Relaxed structures from a DFT study of CH3NC(CH3)(O)NCH3 adsorbed on Cu(111)

They can include metastable forms and reference structures, such as a clean host or a free molecule. Learned potentials proposed many of the starting structures, and made any amorphous part.

A slab (C4Cu64H9N2O), relaxed in rev-vdW-DF2 with the first 32 atoms held:
80
Lattice="10.2041 0 0 -5.102 8.837 0 0 0 22.5" pbc="T T F"
Cu 1.276 0.736 6
Cu 3.826 0.736 6
Cu 6.378 0.736 6
Cu 8.929 0.736 6
Cu 0 2.946 6
Cu 2.551 2.946 6
Cu 5.102 2.946 6
Cu 7.653 2.946 6
Cu -1.276 5.155 6
Cu 1.275 5.155 6
Cu 3.826 5.155 6
Cu 6.378 5.155 6
Cu -2.551 7.364 6
Cu 0 7.364 6
Cu 2.551 7.364 6
Cu 5.102 7.364 6
Cu 0 0 8.083
Cu 2.551 0 8.083
Cu 5.102 0 8.083
Cu 7.653 0 8.083
Cu -1.276 2.209 8.083
Cu 1.275 2.209 8.083
Cu 3.826 2.209 8.083
Cu 6.378 2.209 8.083
Cu -2.551 4.418 8.083
Cu 0 4.418 8.083
Cu 2.551 4.418 8.083
Cu 5.102 4.418 8.083
Cu -3.827 6.628 8.083
Cu -1.276 6.628 8.083
Cu 1.276 6.628 8.083
Cu 3.826 6.628 8.083
Cu 5.083 1.488 10.127
Cu 7.637 1.484 10.147
Cu -1.308 3.697 10.117
Cu 6.341 3.71 10.123
Cu -2.578 5.911 10.133
Cu 5.075 5.918 10.122
Cu -1.3 8.102 10.13
Cu 1.248 8.104 10.14
Cu 3.804 8.11 10.143
Cu -0.014 1.481 10.168
Cu 2.511 1.51 10.211
Cu 1.251 3.68 10.217
Cu 3.768 3.676 10.179
Cu 0.002 5.871 10.187
Cu 2.502 5.882 10.171
Cu -3.849 8.161 10.185
Cu 3.868 0.718 12.138
Cu -0.191 2.959 12.129
Cu 3.857 5.191 12.146
Cu 6.36 0.732 12.208
Cu 8.87 0.713 12.207
Cu 5.1 2.952 12.18
Cu 7.545 2.96 12.171
Cu -1.347 5.196 12.195
Cu 6.347 5.182 12.196
Cu -2.574 7.375 12.187
Cu -0.012 7.357 12.207
Cu 2.525 7.373 12.188
Cu 5.08 7.388 12.2
Cu 1.242 0.744 12.373
Cu 1.23 5.148 12.38
Cu 2.617 2.957 12.469
N 1.809 1.762 13.979
O -0.238 2.937 14.011
N 1.806 4.12 13.993
H 3.339 0.368 14.404
H 3.277 5.567 14.428
C 1.014 2.936 14.534
C 2.759 1.154 14.917
C 2.705 4.776 14.944
H 3.48 1.881 15.334
H 3.435 4.084 15.402
H 2.229 0.671 15.757
H 2.134 5.263 15.756
C 0.878 2.927 16.058
H 0.307 2.032 16.339
H 0.289 3.808 16.347
H 1.828 2.935 16.606

A slab (C4Cu64H9N2O), relaxed in rev-vdW-DF2 with the first 32 atoms held:
80
Lattice="10.2041 0 0 -5.102 8.837 0 0 0 22.5" pbc="T T F"
Cu 1.276 0.736 6
Cu 3.826 0.736 6
Cu 6.378 0.736 6
Cu 8.929 0.736 6
Cu 0 2.946 6
Cu 2.551 2.946 6
Cu 5.102 2.946 6
Cu 7.653 2.946 6
Cu -1.276 5.155 6
Cu 1.275 5.155 6
Cu 3.826 5.155 6
Cu 6.378 5.155 6
Cu -2.551 7.364 6
Cu 0 7.364 6
Cu 2.551 7.364 6
Cu 5.102 7.364 6
Cu 0 0 8.083
Cu 2.551 0 8.083
Cu 5.102 0 8.083
Cu 7.653 0 8.083
Cu -1.276 2.209 8.083
Cu 1.275 2.209 8.083
Cu 3.826 2.209 8.083
Cu 6.378 2.209 8.083
Cu -2.551 4.418 8.083
Cu 0 4.418 8.083
Cu 2.551 4.418 8.083
Cu 5.102 4.418 8.083
Cu -3.827 6.628 8.083
Cu -1.276 6.628 8.083
Cu 1.276 6.628 8.083
Cu 3.826 6.628 8.083
Cu 2.527 1.478 10.139
Cu -1.292 3.691 10.144
Cu 6.351 3.688 10.142
Cu 2.528 5.849 10.07
Cu -2.572 5.904 10.143
Cu 1.196 8.138 10.082
Cu 3.865 8.135 10.083
Cu -0.025 1.481 10.175
Cu 5.08 1.48 10.175
Cu 7.633 1.459 10.182
Cu 1.248 3.716 10.188
Cu 3.801 3.711 10.183
Cu -0.002 5.917 10.207
Cu 5.065 5.916 10.197
Cu -3.864 8.093 10.213
Cu -1.282 8.088 10.215
Cu 2.523 7.349 11.824
Cu 1.267 0.735 12.232
Cu 3.775 0.738 12.235
Cu 2.521 2.941 12.219
Cu -0.023 2.954 12.208
Cu 5.067 2.958 12.21
Cu 7.627 2.951 12.194
Cu -1.327 5.137 12.189
Cu 6.378 5.137 12.187
Cu -2.578 7.351 12.241
Cu 6.279 0.759 12.274
Cu 8.977 0.756 12.278
Cu 1.267 5.16 12.333
Cu 3.774 5.171 12.298
Cu 5.079 7.347 12.446
Cu -0.021 7.351 12.442
O 2.527 8.505 13.432
N 1.27 6.549 13.885
N 3.785 6.546 13.874
C 2.529 7.312 14.247
H 5.271 5.264 14.637
H -0.274 5.343 14.65
C 4.41 5.838 15.008
C 0.589 5.912 15.028
H 3.719 5.121 15.488
H 1.241 5.2 15.566
C 2.539 7.804 15.693
H 4.786 6.534 15.778
H 0.203 6.652 15.752
H 1.658 8.442 15.844
H 3.438 8.417 15.84
H 2.529 7 16.438

A slab (C4Cu64H9N2O), relaxed in rev-vdW-DF2 with the first 32 atoms held:
80
Lattice="10.2041 0 0 -5.102 8.837 0 0 0 22.5" pbc="T T F"
Cu 1.276 0.736 6
Cu 3.826 0.736 6
Cu 6.378 0.736 6
Cu 8.929 0.736 6
Cu 0 2.946 6
Cu 2.551 2.946 6
Cu 5.102 2.946 6
Cu 7.653 2.946 6
Cu -1.276 5.155 6
Cu 1.275 5.155 6
Cu 3.826 5.155 6
Cu 6.378 5.155 6
Cu -2.551 7.364 6
Cu 0 7.364 6
Cu 2.551 7.364 6
Cu 5.102 7.364 6
Cu 0 0 8.083
Cu 2.551 0 8.083
Cu 5.102 0 8.083
Cu 7.653 0 8.083
Cu -1.276 2.209 8.083
Cu 1.275 2.209 8.083
Cu 3.826 2.209 8.083
Cu 6.378 2.209 8.083
Cu -2.551 4.418 8.083
Cu 0 4.418 8.083
Cu 2.551 4.418 8.083
Cu 5.102 4.418 8.083
Cu -3.827 6.628 8.083
Cu -1.276 6.628 8.083
Cu 1.276 6.628 8.083
Cu 3.826 6.628 8.083
Cu -0.025 1.491 10.141
Cu 2.535 1.498 10.137
Cu 5.083 1.494 10.128
Cu 1.253 3.692 10.143
Cu -3.84 8.119 10.127
Cu -1.274 8.108 10.117
Cu 1.261 8.091 10.117
Cu 3.788 8.117 10.116
Cu 7.623 1.526 10.177
Cu -1.331 3.69 10.213
Cu 3.828 3.704 10.193
Cu 6.363 3.71 10.19
Cu -2.566 5.906 10.151
Cu -0.035 5.872 10.172
Cu 2.569 5.869 10.197
Cu 5.07 5.899 10.154
Cu 6.368 0.656 12.145
Cu 5.061 7.484 12.125
Cu 3.786 0.727 12.158
Cu 8.907 0.747 12.187
Cu 1.253 0.782 12.21
Cu 5.038 2.868 12.191
Cu -0.025 2.955 12.199
Cu 2.506 2.955 12.204
Cu 1.282 5.154 12.225
Cu 6.319 5.377 12.174
Cu -0.007 7.37 12.189
Cu 2.539 7.353 12.194
Cu -2.546 7.464 12.156
Cu -1.258 5.218 12.297
Cu 7.593 2.827 12.47
Cu 3.853 5.124 12.496
O 7.51 4.525 13.619
N 5.914 2.892 13.927
N 5.257 5.206 14.011
H 5.159 1.005 14.449
C 6.28 4.219 14.403
H 4.47 7.111 14.441
C 5.428 1.955 14.938
C 5.178 6.387 14.879
H 6.148 6.904 15.01
H 4.519 2.335 15.443
H 6.186 1.725 15.707
C 6.697 4.272 15.867
H 4.785 6.126 15.879
H 7.458 3.501 16.044
H 7.148 5.246 16.09
H 5.849 4.106 16.547

A slab (C4Cu64H9N2O), relaxed in rev-vdW-DF2 with the first 32 atoms held:
80
Lattice="10.2041 0 0 -5.102 8.837 0 0 0 22.5" pbc="T T F"
Cu 1.276 0.736 6
Cu 3.826 0.736 6
Cu 6.378 0.736 6
Cu 8.929 0.736 6
Cu 0 2.946 6
Cu 2.551 2.946 6
Cu 5.102 2.946 6
Cu 7.653 2.946 6
Cu -1.276 5.155 6
Cu 1.275 5.155 6
Cu 3.826 5.155 6
Cu 6.378 5.155 6
Cu -2.551 7.364 6
Cu 0 7.364 6
Cu 2.551 7.364 6
Cu 5.102 7.364 6
Cu 0 0 8.083
Cu 2.551 0 8.083
Cu 5.102 0 8.083
Cu 7.653 0 8.083
Cu -1.276 2.209 8.083
Cu 1.275 2.209 8.083
Cu 3.826 2.209 8.083
Cu 6.378 2.209 8.083
Cu -2.551 4.418 8.083
Cu 0 4.418 8.083
Cu 2.551 4.418 8.083
Cu 5.102 4.418 8.083
Cu -3.827 6.628 8.083
Cu -1.276 6.628 8.083
Cu 1.276 6.628 8.083
Cu 3.826 6.628 8.083
Cu 2.501 1.498 10.116
Cu -1.302 3.704 10.148
Cu 3.797 3.667 10.118
Cu 6.359 3.694 10.143
Cu -2.56 5.906 10.143
Cu 2.517 5.871 10.126
Cu 5.081 5.913 10.141
Cu -3.845 8.13 10.138
Cu -1.271 8.105 10.148
Cu 3.82 8.129 10.141
Cu -0.068 1.49 10.184
Cu 5.106 1.461 10.157
Cu 7.617 1.471 10.214
Cu 1.229 3.738 10.195
Cu 0 5.923 10.218
Cu 1.281 8.108 10.176
Cu 3.714 0.808 12.133
Cu 3.875 5.082 12.134
Cu 2.685 7.208 12.082
Cu 1.223 0.771 12.196
Cu -0.041 2.99 12.22
Cu 2.497 2.976 12.185
Cu 5.08 2.956 12.185
Cu 7.621 2.984 12.214
Cu -1.306 5.183 12.218
Cu 6.383 5.164 12.215
Cu -2.571 7.387 12.18
Cu 5.164 7.36 12.196
Cu 8.878 0.783 12.346
Cu -0.04 7.427 12.26
Cu 6.293 0.801 12.352
Cu 1.23 5.229 12.495
O 3.174 8.255 13.708
N 0.791 8.367 13.849
N 1.96 6.263 14.062
H 3.965 0.231 14.347
C 2.005 7.719 14.388
H 2.837 4.411 14.552
C 2.837 5.451 14.912
H 3.886 5.811 14.927
C -0.248 8.651 14.852
H -0.573 7.736 15.38
H 5.179 0.56 15.597
C 2.232 8.013 15.873
H 7.307 0.264 16.021
H 2.471 5.428 15.954
H 3.229 7.663 16.161
H 1.482 7.539 16.521

A slab (C4Cu64H9N2O), relaxed in rev-vdW-DF2 with the first 32 atoms held:
80
Lattice="10.2041 0 0 -5.102 8.837 0 0 0 22.5" pbc="T T F"
Cu 1.276 0.736 6
Cu 3.826 0.736 6
Cu 6.378 0.736 6
Cu 8.929 0.736 6
Cu 0 2.946 6
Cu 2.551 2.946 6
Cu 5.102 2.946 6
Cu 7.653 2.946 6
Cu -1.276 5.155 6
Cu 1.275 5.155 6
Cu 3.826 5.155 6
Cu 6.378 5.155 6
Cu -2.551 7.364 6
Cu 0 7.364 6
Cu 2.551 7.364 6
Cu 5.102 7.364 6
Cu 0 0 8.083
Cu 2.551 0 8.083
Cu 5.102 0 8.083
Cu 7.653 0 8.083
Cu -1.276 2.209 8.083
Cu 1.275 2.209 8.083
Cu 3.826 2.209 8.083
Cu 6.378 2.209 8.083
Cu -2.551 4.418 8.083
Cu 0 4.418 8.083
Cu 2.551 4.418 8.083
Cu 5.102 4.418 8.083
Cu -3.827 6.628 8.083
Cu -1.276 6.628 8.083
Cu 1.276 6.628 8.083
Cu 3.826 6.628 8.083
Cu 5.09 1.5 10.124
Cu -1.294 3.693 10.132
Cu 6.346 3.699 10.136
Cu -2.595 5.904 10.116
Cu -0.015 5.899 10.135
Cu 2.532 5.904 10.14
Cu 5.064 5.909 10.14
Cu -1.297 8.109 10.125
Cu 1.263 8.12 10.139
Cu -0.008 1.498 10.211
Cu 2.514 1.494 10.189
Cu 7.666 1.483 10.175
Cu 1.254 3.678 10.195
Cu 3.758 3.676 10.196
Cu -3.857 8.138 10.164
Cu 3.813 8.136 10.172
Cu 3.877 0.716 12.132
Cu -1.341 5.244 12.149
Cu 6.364 0.754 12.191
Cu 5.076 2.968 12.191
Cu 7.577 2.992 12.202
Cu -0.12 3.112 12.214
Cu 1.266 5.216 12.187
Cu 3.789 5.163 12.216
Cu 6.337 5.173 12.202
Cu 5.083 7.327 12.198
Cu -2.553 7.351 12.169
Cu -0.003 7.38 12.199
Cu 2.53 7.376 12.197
Cu 1.367 0.686 12.302
Cu 8.868 0.772 12.303
Cu 2.517 2.97 12.434
O -0.038 0.652 13.781
N 1.972 1.838 13.994
N -0.13 2.963 14.103
H 3.979 1.342 14.402
C 0.548 1.758 14.493
H -0.649 4.925 14.601
C 2.995 1.31 14.901
C -0.089 4.077 15.027
H 2.802 0.267 15.211
H 0.946 4.433 15.224
H 3.085 1.932 15.81
C 0.422 1.44 15.983
H -0.552 3.829 15.999
H 0.807 0.433 16.18
H -0.646 1.454 16.241
H 0.953 2.159 16.621
